Relaxed structures: amorphous Sn65Si30In5 oxide

A learned potential made each cell by melting and quenching, and DFT then relaxed it at 0 K.

A cell of the glass, with its volume free (In2O67Si10Sn22), relaxed in r2SCAN+rVV10:
101
Lattice="10.8501 0 0 0 10.8501 0 0 0 10.8501" pbc="T T T"
O 10.499 3.213 0.114
O 7.484 1.392 0.363
O 3.126 5.781 0.444
Sn 5.172 4.936 0.484
O 0.163 7.489 0.478
O 9.828 10.511 0.728
O 4.825 2.876 0.775
Si 6.883 8.576 0.782
O 7.182 4.367 0.927
Sn 0.879 10.659 1.258
O 0.758 5.225 1.737
O 6.532 7.281 1.739
Sn 3.534 1.713 1.825
O 2.2 3.199 1.808
O 7.293 9.775 1.755
O 9.128 6.184 1.91
Sn 0.112 3.246 2.045
O 2.672 10.823 2.216
Sn 7.704 0.748 2.274
O 8.948 2.817 2.264
Si 7.567 3.674 2.352
O 4.797 5.123 2.418
Sn 2.829 5.185 2.446
O 0.299 1.294 2.526
Sn 0.069 7.135 2.538
O 0.91 9.093 2.572
O 6.615 2.43 2.825
O 2.153 7.018 3.108
Sn 7.789 6.928 3.242
O 4.706 9.119 3.231
O 9.43 8.286 3.434
Sn 2.765 8.996 3.383
O 7.513 4.785 3.524
O 4.2 2.192 3.581
O 8.985 0.227 3.775
O 6.343 0.452 3.983
O 10.722 3.338 4.114
O 2.34 4.445 4.198
O 10.292 5.971 4.177
Si 5.546 1.849 4.399
Sn 10.751 1.253 4.541
O 7.438 8.943 4.492
Si 9.154 9.55 4.488
O 1.791 1.505 4.925
O 0.02 10.08 4.892
Si 10.283 4.638 5.047
Sn 5.43 9.744 5.011
O 7.078 6.541 5.081
O 3.058 9.367 5.346
O 6.08 3.007 5.408
Sn 7.153 4.615 5.627
O 4.712 0.856 5.674
Si 2.252 4.702 5.733
O 9.009 4.088 5.856
O 5.174 7.984 6.04
O 9.152 9.225 6.148
O 0.632 4.892 6.22
O 9.827 1.454 6.305
O 3.068 5.955 6.326
Sn 2.945 1.387 6.437
Sn 7.564 7.992 6.431
O 2.842 3.492 6.696
O 1.226 7.913 6.695
O 9.025 6.574 6.816
Sn 3.341 7.931 6.847
Sn 0.172 9.631 6.933
O 6.622 9.887 6.859
O 6.443 5.164 7.404
O 1.815 10.771 7.41
Sn 10.739 6.507 7.735
Si 9.907 1.484 7.903
O 6.825 7.667 8.282
O 3.447 1.543 8.4
O 0.218 2.517 8.396
In 3.188 4.86 8.366
O 4.389 6.637 8.415
O 3.925 9.42 8.36
O 10.291 10.831 8.416
Si 5.97 6.262 8.473
O 10.321 8.338 8.492
O 1.672 6.337 8.713
Sn 5.975 9.563 8.731
O 8.568 1.876 8.755
O 6.162 0.894 9.019
Sn 2.584 10.726 9.345
O 4.808 4.039 9.384
O 10.113 5.594 9.542
O 7.978 10.157 9.461
Si 7.698 0.894 9.706
Sn 4.788 2.094 9.781
O 1.843 3.955 9.802
Si 0.768 2.732 9.908
O 6.396 5.958 10.036
Sn 9.824 9.156 10.171
O 1.364 9.59 10.408
O 1.409 1.336 10.489
Sn 1.116 5.838 10.585
O 5.7 8.92 10.585
O 3.92 0.595 10.814
In 8.462 5.88 10.805
O 8.256 8.01 10.825

A cell of the glass, with its volume free (In2O67Si10Sn22), relaxed in r2SCAN+rVV10:
101
Lattice="11.0064 0 0 0 11.0064 0 0 0 11.0064" pbc="T T T"
O 3.383 3.232 0.041
O 9.895 5.164 0.037
O 0.475 2.645 0.515
Si 7.879 9.493 0.483
O 9.272 10.225 0.534
O 8.699 2.209 0.601
O 1.683 5.149 0.579
O 4.539 10.518 0.705
O 8.034 7.808 0.766
O 1.388 0.254 0.903
Sn 10.291 0.895 0.937
Sn 2.592 9.616 1.225
O 5.87 2.535 1.264
O 7.183 5.091 1.302
Sn 2.27 2.071 1.36
O 1.835 7.764 1.426
Sn 0.111 4.368 1.5
O 6.974 9.818 1.813
Sn 7.604 3.293 2.116
In 5.684 0.586 2.238
O 3.612 1.324 2.523
O 0.074 6.056 2.694
Sn 7.351 7.945 2.702
O 1.378 3.28 2.813
O 9.514 3.924 2.756
Si 1.222 7.316 2.813
O 10.48 0.902 2.863
O 7.561 1.498 3.068
O 3.048 9.568 3.103
O 0.208 8.508 3.256
O 7.877 6.229 3.646
O 2.231 6.786 3.934
O 5.97 8.495 3.958
O 8.651 8.882 3.97
Sn 0.211 2.198 4.109
O 6.811 3.72 4.056
Sn 9.716 5.481 4.147
O 5.393 0.637 4.327
O 4.739 6.032 4.322
In 3.368 0.081 4.378
Si 10.203 8.706 4.47
O 1.74 1.304 4.996
Sn 6.925 1.808 5.008
O 10.915 4.079 5.022
Si 3.46 6.767 5.004
Sn 6.439 5.41 5.102
O 10.156 7.209 5.26
O 10.675 9.924 5.352
O 9.882 1.669 5.522
O 3.791 8.234 5.586
Sn 6.985 9.017 5.563
O 7.646 10.967 5.619
O 8.66 5.112 5.942
O 7.02 7.04 6.229
O 2.9 5.882 6.266
O 5.548 4.346 6.501
O 3.285 10.861 6.52
Sn 9.436 10.899 6.542
O 7.823 2.67 6.597
O 3.218 2.992 6.715
Sn 9.691 3.403 6.668
O 5.492 1.683 6.898
O 8.645 8.923 6.93
Sn 1.965 1.273 7.021
Sn 1.783 4.54 6.985
Sn 8.936 6.908 6.991
O 5.771 9.646 6.986
O 0.705 2.893 7.136
Si 4.801 3.152 7.21
O 10.979 5.519 7.316
Sn 3.768 9.053 7.386
O 0.101 0.304 7.535
O 1.871 8.78 7.859
Sn 6.277 0.239 8.102
O 8.302 0.517 8.212
O 4.277 7.411 8.394
O 9.638 3.592 8.676
O 4.561 3.426 8.776
O 9.053 6.458 8.936
O 1.919 0.947 9.032
Si 0.446 0.255 9.138
O 1.842 4.628 9.092
O 4.676 10.305 9.058
Sn 10.874 5.509 9.318
Si 1.411 8.609 9.398
O 6.427 6.436 9.524
Sn 8.479 2.19 9.564
O 6.475 1.456 9.713
Si 4.909 6.888 9.749
O 0.78 7.181 9.728
O 0.26 9.753 9.663
O 10.284 1.095 9.895
O 7.285 3.887 9.885
O 2.656 9.101 10.323
O 6.838 9.799 10.255
Sn 5.494 3.097 10.434
O 4.069 5.62 10.395
Si 2.747 4.692 10.49
Si 5.167 9.656 10.482
Sn 7.904 5.748 10.587
O 4.977 8.09 10.874

A cell of the glass, with its volume free (In2O67Si10Sn22), relaxed in r2SCAN+rVV10:
101
Lattice="11.0212 0 0 0 11.0212 0 0 0 11.0212" pbc="T T T"
O 0.864 1.67 0.048
O 1.704 4.195 0.016
Si 9.814 6.863 0.065
O 10.378 8.332 0.152
O 9.36 3.395 0.272
Sn 5.661 2.24 0.363
O 4.164 3.473 0.468
O 5.843 6.62 0.513
Sn 3.935 7.043 0.74
Si 1.377 5.536 1.032
O 1.78 7.132 0.983
O 7.257 2.25 1.469
Si 8.838 2.489 1.511
O 9.093 6.359 1.49
O 9.62 1.085 1.592
O 1.17 10.004 1.714
O 5.085 0.799 1.796
Sn 0.494 0.857 1.796
O 3.137 5.426 1.825
Sn 5.854 9.906 1.846
Sn 7.118 6.28 1.951
O 4.328 8.427 2.237
O 0.473 5.053 2.319
O 7.761 10.397 2.282
O 6.19 4.589 2.482
O 7.017 8.13 2.72
O 1.521 2.165 2.793
O 9.088 3.306 2.924
O 9.744 8.493 2.937
O 4.101 2.803 3.204
Si 8.261 9.165 3.196
Sn 4.267 4.703 3.419
Sn 10.064 6.375 3.405
Sn 0.731 9.144 3.488
Sn 5.027 1.23 3.83
Sn 0.743 3.614 3.778
O 8.135 5.843 3.773
O 5.36 10.245 3.809
O 10.936 11.004 3.878
O 0.709 7.28 4.017
Sn 7.507 3.857 4.064
Sn 4.484 8.434 4.321
O 4.218 6.451 4.395
O 2.52 9.524 4.36
O 6.823 1.819 4.58
O 2.363 4.528 4.619
O 10.568 4.89 4.676
O 8.261 9.352 4.777
O 5.774 4.348 4.995
O 10.992 2.38 5.211
Si 10.828 0.785 5.333
O 3.906 1.234 5.575
O 6.109 7.772 5.595
O 8.477 3.373 5.813
O 9.379 0.502 6.09
O 4.385 9.471 6.053
Si 2.323 4.965 6.229
Sn 2.772 10.558 6.176
O 0.881 0.086 6.275
In 5.441 5.873 6.314
Sn 7.616 1.585 6.471
O 9.313 6.174 6.498
Sn 10.128 4.308 6.576
Sn 8.728 9.57 6.619
O 2.506 6.492 6.68
O 3.735 4.292 6.786
O 1.064 4.269 6.923
O 7.086 10.684 7.012
O 10.454 8.853 7.108
Sn 5.816 8.896 7.326
Sn 3.922 2.399 7.351
O 5.883 2.571 7.447
O 2.176 9.053 7.42
O 2.87 0.797 7.809
O 7.727 8.233 7.814
O 6.943 4.963 7.874
O 4.913 7.141 7.937
Si 0.692 8.985 8.091
O 8.171 2.403 8.23
Sn 8.45 6.303 8.22
Si 6.914 3.409 8.526
Sn 2.979 7.204 8.501
O 0.3 2.302 8.633
O 9.791 4.626 8.575
O 4.707 9.913 8.551
O 0.965 7.608 8.966
O 3.057 2.952 9.143
O 0.568 10.206 9.202
Sn 1.615 0.977 9.378
O 5.219 1.018 9.912
O 3.474 5.6 9.87
O 6.448 3.525 10.026
Sn 10.809 3.604 10.028
Si 4.543 10.556 10.01
O 8.555 6.676 10.099
O 3.307 8.209 10.238
Si 3.23 4.046 10.336
O 2.942 10.798 10.422
O 10.989 5.7 10.93
In 1.328 8.915 10.881
O 5.458 9.626 10.996

A cell of the glass, with its volume free (In2O67Si10Sn22), relaxed in r2SCAN+rVV10:
101
Lattice="10.9618 0 0 0 10.9618 0 0 0 10.9618" pbc="T T T"
O 10.877 3.462 0.053
O 1.843 5.535 0.138
Si 9.393 2.948 0.229
Si 2.265 7.05 0.28
O 9.422 1.299 0.438
O 3.214 10.452 0.374
O 6.777 1.855 0.463
Sn 0.243 0.425 0.569
Sn 7.679 0.313 1.14
O 6.021 10.104 1.09
O 8.569 9.514 1.206
In 6.977 8.038 1.255
Sn 1.259 4.001 1.377
O 5.394 6.26 1.411
O 8.567 3.511 1.46
O 4.082 1.694 1.665
Sn 6.936 4.598 1.711
O 2.389 7.498 1.812
O 1.125 1.825 1.88
O 8.243 6.095 1.986
Sn 4.331 10.499 2.077
O 2.991 4.132 2.349
O 10.849 10.462 2.318
O 10.898 5.148 2.368
Si 4.123 3.019 2.719
O 5.634 3.557 2.683
Si 9.727 6.162 2.838
O 10.228 7.711 2.771
Sn 3.903 6.875 2.855
O 4.749 8.672 2.965
O 8.296 0.472 3.063
O 7.424 8.29 3.216
Sn 9.236 9.362 3.193
O 2.823 10.952 3.387
Sn 0.938 0.647 3.618
O 5.412 10.955 3.909
O 8.064 3.677 4.127
O 4.417 5.652 4.208
O 3.791 2.483 4.252
O 10.669 1.872 4.446
O 9.347 5.919 4.41
Sn 8.731 1.866 4.457
Sn 6.254 9.185 4.518
O 2.593 7.61 4.586
O 0.754 9.875 4.641
Sn 3.835 0.52 5.098
O 8.241 9.644 5.081
Si 8.641 4.748 5.252
Si 1.882 8.907 5.297
O 5.568 7.661 5.613
Sn 3.585 6.341 5.918
O 3.146 9.783 5.905
O 2.122 1.451 5.978
O 2.258 4.853 6.003
O 7.342 5.358 6.015
O 7.925 1.351 6.111
O 9.635 3.921 6.214
Sn 3.339 3.237 6.256
O 0.931 8.178 6.435
O 4.726 1.632 6.54
O 6.022 10.133 6.541
O 4.814 4.693 6.562
O 10.04 10.252 7.043
Sn 8.105 10.556 6.969
Si 6.32 4.883 7.156
Sn 5.681 8.214 7.52
Si 0.113 9.117 7.461
O 3.733 7.544 7.58
O 6.715 3.537 7.887
O 7.689 8.563 7.883
Sn 1.466 1.102 7.968
O 10.7 1.994 7.964
Sn 5.244 0.437 8.109
Sn 10.215 3.908 8.129
O 2.642 2.902 8.181
O 6.183 6.201 8.204
O 1.292 9.969 8.206
O 9.018 5.483 8.305
O 7.195 0.661 8.61
O 10.404 8.105 8.559
O 3.287 0.318 8.658
O 0.957 4.733 8.779
O 5.11 9.498 8.955
Sn 8.362 7.08 9.082
O 3.758 5.037 9.155
In 3.043 9.168 9.211
Si 2.391 4.169 9.302
O 4.963 1.91 9.532
Sn 6.839 2.648 9.614
O 8.798 3.171 9.677
O 1.393 1.075 10.086
Sn 5.148 5.996 10.191
Si 10.642 8.402 10.185
O 6.737 7.318 10.313
O 1.273 8.08 10.441
O 10.487 9.961 10.389
O 3.68 7.451 10.465
Sn 3.345 1.42 10.643
O 2.596 3.284 10.713
O 6.347 4.431 10.689
O 9.508 7.396 10.722

A cell of the glass, with its volume free (O66Si11Sn22), relaxed in r2SCAN+rVV10:
99
Lattice="11.0261 0 0 0 11.0261 0 0 0 11.0261" pbc="T T T"
Sn 0.834 0.895 0.051
O 8.851 3.005 0.149
O 1.185 5.672 0.079
Sn 4.188 2.831 0.393
O 2.008 2.521 0.497
O 5.833 4.208 0.6
O 8.548 9.528 0.605
O 3.23 10.221 0.589
Sn 4.889 6.012 0.805
Sn 10.42 6.044 0.784
O 3.436 4.579 1.001
O 0.828 9.946 1.126
O 4.899 8.037 1.153
O 10.342 0.876 1.368
O 4.794 1.336 1.409
O 8.551 5.954 1.464
O 10.689 4.068 1.641
Sn 1.673 4.184 1.844
Si 2.34 10.047 1.909
O 0.055 7.5 2.003
Sn 9.946 9.83 1.97
Sn 9.383 2.502 2.087
O 7.476 2.351 2.215
O 2.158 0.469 2.618
O 4.96 6.143 2.861
O 2.893 8.929 2.91
O 8.414 10.781 2.903
Sn 5.858 1.615 3.057
O 1.71 5.758 3.07
O 6.975 8.23 3.071
Sn 4.826 8.394 3.105
O 5.816 10.427 3.19
O 2.205 3.001 3.311
O 5.065 3.467 3.355
Si 0.467 6.707 3.424
O 7.216 4.982 3.538
O 9.38 8.48 3.6
Si 7.312 9.798 3.554
Sn 8.322 6.59 3.689
Si 2.427 1.524 3.825
O 10.256 2.078 3.773
Si 5.627 4.901 3.797
O 10.167 5.846 3.827
O 10.899 10.318 4.014
O 3.954 1.254 4.373
O 0.746 7.865 4.545
Si 10.821 0.856 4.612
Si 10.507 8.846 4.791
O 1.339 1.169 5.004
O 6.599 1.702 4.953
O 4.942 8.048 4.973
O 7.546 9.882 5.18
O 5.275 5.203 5.346
O 7.813 6.805 5.584
O 9.805 0.695 5.875
Sn 4.754 1.787 6.127
O 9.865 8.775 6.223
Sn 7.725 0.628 6.272
Si 4.449 8.13 6.485
O 3.636 3.692 6.573
Si 4.445 5.167 6.721
Sn 7.919 8.375 6.687
O 3.333 9.26 6.668
O 5.766 0.146 6.788
O 3.782 6.655 6.914
O 3.187 1.204 7.264
O 6.084 2.611 7.33
O 5.845 8.446 7.357
O 0.643 10.44 7.396
O 0.554 2.774 7.615
Sn 10.678 1.053 7.766
O 8.697 1.74 7.76
O 7.981 10.128 7.772
Sn 2.436 2.881 8.147
O 5.382 5.013 8.061
Sn 2.475 10.349 8.064
O 0.192 6.601 8.373
O 8.452 7.432 8.512
Si 5.742 3.53 8.581
Sn 6.082 10.319 8.56
O 2.536 4.742 8.722
Si 9.806 6.674 9.092
O 4.18 10.335 9.149
O 2.268 8.526 9.342
O 1.859 0.904 9.392
O 4.421 2.882 9.411
O 7.136 3.547 9.412
Sn 1.958 6.473 9.381
Sn 8.278 1.749 9.725
O 6.664 0.724 9.848
O 10.198 0.952 9.761
O 9.378 5.28 9.892
O 6.132 8.971 10.045
O 3.836 6.758 10.262
O 9.909 7.594 10.492
Sn 4.034 8.807 10.476
Sn 7.821 8.084 10.566
O 6.697 6.436 10.732
Sn 7.704 4.691 11.02

A cell of the glass, with its volume free (In2O67Si10Sn22), relaxed in r2SCAN+rVV10:
101
Lattice="11.164 0 0 0 11.164 0 0 0 11.164" pbc="T T T"
O 7.299 1.927 0.046
In 0.045 2.904 0.067
O 0.327 4.988 0.138
Sn 6.084 3.648 0.227
O 5.045 5.358 0.236
O 10.144 1.093 0.629
O 8.44 6.04 0.718
Sn 1.549 7.551 0.716
O 2.039 0.624 1.038
O 7.295 10.36 0.97
Si 9.121 7.48 1.1
O 0.793 9.435 1.052
In 2.943 4.537 1.268
O 10.697 7.125 1.395
O 3.227 8.464 1.423
Sn 8.356 0.813 1.48
O 4.529 3.107 1.595
O 9.668 3.822 1.566
O 7.016 4.174 1.875
Si 8.446 4.859 1.875
O 1.189 3.364 2.025
Sn 2.64 10.213 2.012
Sn -0.001 5.19 2.197
O 1.784 6.122 2.194
O 8.475 8.191 2.366
O 7.004 1.538 2.815
O 9.301 0.011 3.019
O 4.374 11.028 2.986
Sn 4.681 1.919 3.114
O 9.056 5.723 3.146
O 3.057 4.212 3.842
Sn 8.845 9.452 3.766
O 1.957 10.11 3.943
Sn 1.422 2.912 3.997
O 8.437 3.456 4.129
O 0.017 4.528 4.115
Si 7.3 2.365 4.223
O 3.057 1.616 4.296
O 0.148 1.515 4.502
O 5.758 2.76 4.531
O 7.099 9.247 4.546
O 10.404 9.373 4.942
Sn 9.389 4.929 5.004
Sn 3.613 10.794 4.958
Sn 0.453 10.882 5.193
Si 3.167 4.759 5.383
O 4.35 8.874 5.424
O 7.721 1.436 5.503
O 3.085 6.343 5.542
O 5.395 0.065 5.805
O 9.352 6.713 5.826
O 1.743 4.002 5.924
O 4.38 4.11 6.193
Sn 6.294 9.142 6.281
O 2.187 11.073 6.376
Si 6.608 0.879 6.515
O 10.143 4.066 6.703
O 7.423 4.352 6.773
Sn 3.517 7.712 6.877
Si 0.601 3.843 7.113
O 7.431 10.705 7.127
O 7.32 7.7 7.199
O 1.661 8.168 7.203
O 10.987 10.893 7.243
O 0.56 2.284 7.342
Si 8.884 7.283 7.283
Sn 5.606 4.412 7.65
O 6.021 1.831 7.697
O 9.706 8.655 7.728
O 4.973 9.104 7.828
O 4.814 6.42 7.943
Sn 1.572 0.827 8.164
Sn 8.601 3.662 8.247
O 0.988 4.962 8.208
Sn 9.208 10.884 8.249
O 9.218 6.147 8.441
O 8.482 1.618 8.503
O 3.201 1.861 8.464
Sn 0.45 8.962 8.532
O 4.045 4.302 8.99
O 1.776 10.304 9.309
O 6.84 4.06 9.352
Si 4.979 9.263 9.483
Sn 6.442 1.071 9.565
Sn 10.869 5.665 9.553
Si 3.518 2.869 9.656
O 9.927 3.854 9.652
O 10.379 10.155 9.723
O 7.769 10.586 9.67
O 0.594 1.461 9.833
O 3.745 8.253 9.799
O 5.012 10.84 9.794
Sn 4.188 6.281 9.887
O 0.452 7.507 9.933
O 4.958 2.319 10.289
O 6.258 8.583 10.275
O 2.458 3.253 10.777
Si 7.534 9.432 10.843
O 2.536 6.093 10.87
O 8.79 8.422 10.976
Sn 0.514 11.044 11.046
